Relaxed point defects in Mn6GaGe (P-6m2)

Each is one defect in a periodic cell, named by the atoms that it adds and removes. Nearby atoms may have rearranged, and its site needn't be the most stable one. Unless it was free, the lattice is the bulk crystal's, which may come from another functional.

One Mn vacancy (Ga6Ge6Mn35, net moment 32.4 μB), relaxed in r2SCAN:
47
Lattice="5.3595 0 8.8027 -2.6798 -4.6863 8.8027 5.3595 0 -17.6054" pbc="T T T"
Mn 5.36 -1.63 -11
Mn 3.999 -2.28 -8.802
Mn 6.711 -2.316 -8.763
Mn 4.019 -3.964 -6.607
Mn 5.367 -1.659 -6.604
Ge 2.655 -1.592 -6.607
Ge 8.013 -1.597 -6.606
Mn 5.371 -4.603 -4.47
Ga 2.667 -4.657 -4.405
Mn 4.001 -2.282 -4.412
Mn 6.718 -2.317 -4.449
Mn 9.377 -2.281 -4.404
Mn 1.349 -3.96 -2.201
Mn 4.02 -3.965 -2.22
Mn 6.71 -3.958 -2.222
Ge 2.682 -1.598 -2.204
Mn 5.363 -1.628 -2.221
Ge 8.039 -1.604 -2.21
Ga 2.683 -4.652 -0.007
Ga 8.025 -4.652 -0.003
Mn 5.354 -4.596 -0.012
Mn 1.353 -2.28 0.005
Mn 4.019 -2.267 -0.003
Mn 6.697 -2.273 -0.007
Mn 1.353 -3.964 2.2
Mn 3.993 -3.96 2.195
Mn 6.652 -3.957 2.196
Mn -0.023 -1.622 2.197
Ge 2.673 -1.602 2.198
Mn 5.312 -1.585 2.196
Mn -0.006 -4.588 4.387
Ga 2.68 -4.65 4.401
Mn 5.354 -4.595 4.403
Mn 1.349 -2.283 4.397
Mn 4.018 -2.265 4.393
Mn 6.695 -2.27 4.4
Mn -1.335 -3.971 6.617
Mn 1.348 -3.96 6.614
Mn 4.009 -3.958 6.595
Ge 2.678 -1.601 6.604
Mn 5.359 -1.629 6.608
Ga 2.665 -4.654 8.79
Mn 5.353 -4.588 8.813
Mn 4.019 -2.28 8.803
Mn 0.009 -4.601 8.864
Mn 3.893 -3.934 11.003
Ga 2.667 -4.651 13.211

One Ga vacancy (Ga5Ge6Mn36, net moment 36.2 μB), relaxed in r2SCAN:
47
Lattice="5.3595 0 8.8027 -2.6798 -4.6863 8.8027 5.3595 0 -17.6054" pbc="T T T"
Ga 5.365 -0.032 -13.206
Mn 5.364 -1.693 -11.004
Mn 4.028 -2.3 -8.804
Mn 6.733 -2.284 -8.802
Ga 5.393 -0.002 -8.803
Mn 4.012 -4.016 -6.616
Ge 2.684 -1.67 -6.61
Mn 5.36 -1.689 -6.603
Ge 8.048 -1.636 -6.617
Mn 5.361 -4.675 -4.402
Mn 1.345 -2.352 -4.407
Mn 4.025 -2.359 -4.396
Mn 6.706 -2.357 -4.403
Ga 5.359 -0.038 -4.401
Mn 4.016 -4.055 -2.163
Mn 1.362 -4.018 -2.197
Mn 6.704 -4.041 -2.172
Ge 2.677 -1.662 -2.211
Mn 5.357 -1.7 -2.186
Ge 8.044 -1.671 -2.194
Mn 0.018 -4.602 -0.006
Mn 7.984 -4.637 0.001
Mn 1.32 -2.275 -0.001
Mn 3.99 -2.328 -0.002
Mn 6.706 -2.302 -0.001
Mn 4.012 -4.054 2.166
Mn 1.355 -4.02 2.193
Mn 6.703 -4.042 2.172
Mn 0.003 -1.696 2.208
Ge 2.674 -1.662 2.207
Mn 5.354 -1.703 2.184
Mn 0.006 -4.677 4.393
Mn 5.362 -4.681 4.409
Mn 1.351 -2.356 4.406
Mn 4.019 -2.361 4.395
Ga 5.363 -0.036 4.4
Mn -1.346 -4.021 6.617
Mn 1.346 -4.021 6.603
Mn 4.004 -4.026 6.598
Mn 5.361 -1.694 6.594
Ge 2.689 -1.636 6.618
Ga 2.684 -4.684 8.801
Mn 0.005 -4.626 8.805
Mn 4.009 -2.264 8.802
Mn 1.35 -4.021 11.002
Mn 4.007 -4.027 11.001
Mn 4.018 -2.36 13.203

One Ge vacancy (Ga6Ge5Mn36, net moment 37 μB), relaxed in r2SCAN:
47
Lattice="5.3595 0 8.8027 -2.6798 -4.6863 8.8027 5.3595 0 -17.6054" pbc="T T T"
Mn 4.043 -2.239 -13.207
Mn 5.355 -1.6 -10.992
Ga 2.692 -4.616 -8.83
Mn 4.029 -2.318 -8.795
Mn 6.739 -2.271 -8.803
Mn 5.324 -1.651 -6.613
Ge 8.051 -1.572 -6.614
Mn 2.68 -1.544 -6.618
Mn 5.346 -4.596 -4.468
Ga 2.697 -4.617 -4.406
Mn 4.025 -2.314 -4.43
Mn 6.737 -2.267 -4.424
Mn 6.687 -3.958 -2.242
Mn 1.345 -3.948 -2.204
Mn 4.009 -3.95 -2.217
Ge 2.668 -1.578 -2.213
Mn 5.347 -1.605 -2.219
Ge 8.037 -1.578 -2.22
Mn -0.001 -4.6 0.007
Ga 2.667 -4.64 -0.007
Mn 5.36 -4.573 -0.007
Mn 3.97 -2.271 -0.012
Mn 6.68 -2.283 -0.035
Mn 1.327 -2.241 -0.017
Mn 1.366 -3.938 2.189
Mn 4.009 -3.946 2.186
Mn 6.803 -3.943 2.182
Mn 0.06 -1.562 2.188
Ge 2.693 -1.592 2.187
Mn 5.403 -1.618 2.184
Mn 0.003 -4.599 4.37
Ga 2.662 -4.64 4.388
Mn 5.358 -4.572 4.373
Mn 3.967 -2.269 4.381
Mn 6.676 -2.283 4.396
Mn 1.331 -2.244 4.396
Mn -1.359 -3.947 6.592
Mn 1.328 -3.945 6.604
Mn 4.004 -3.943 6.586
Ge 2.669 -1.581 6.593
Mn 5.345 -1.601 6.566
Mn -0.014 -4.598 8.845
Ga 2.691 -4.646 8.799
Mn 4.039 -2.239 8.778
Mn 1.3 -3.949 10.991
Mn 4.038 -3.9 10.989
Ga 2.693 -4.642 13.175
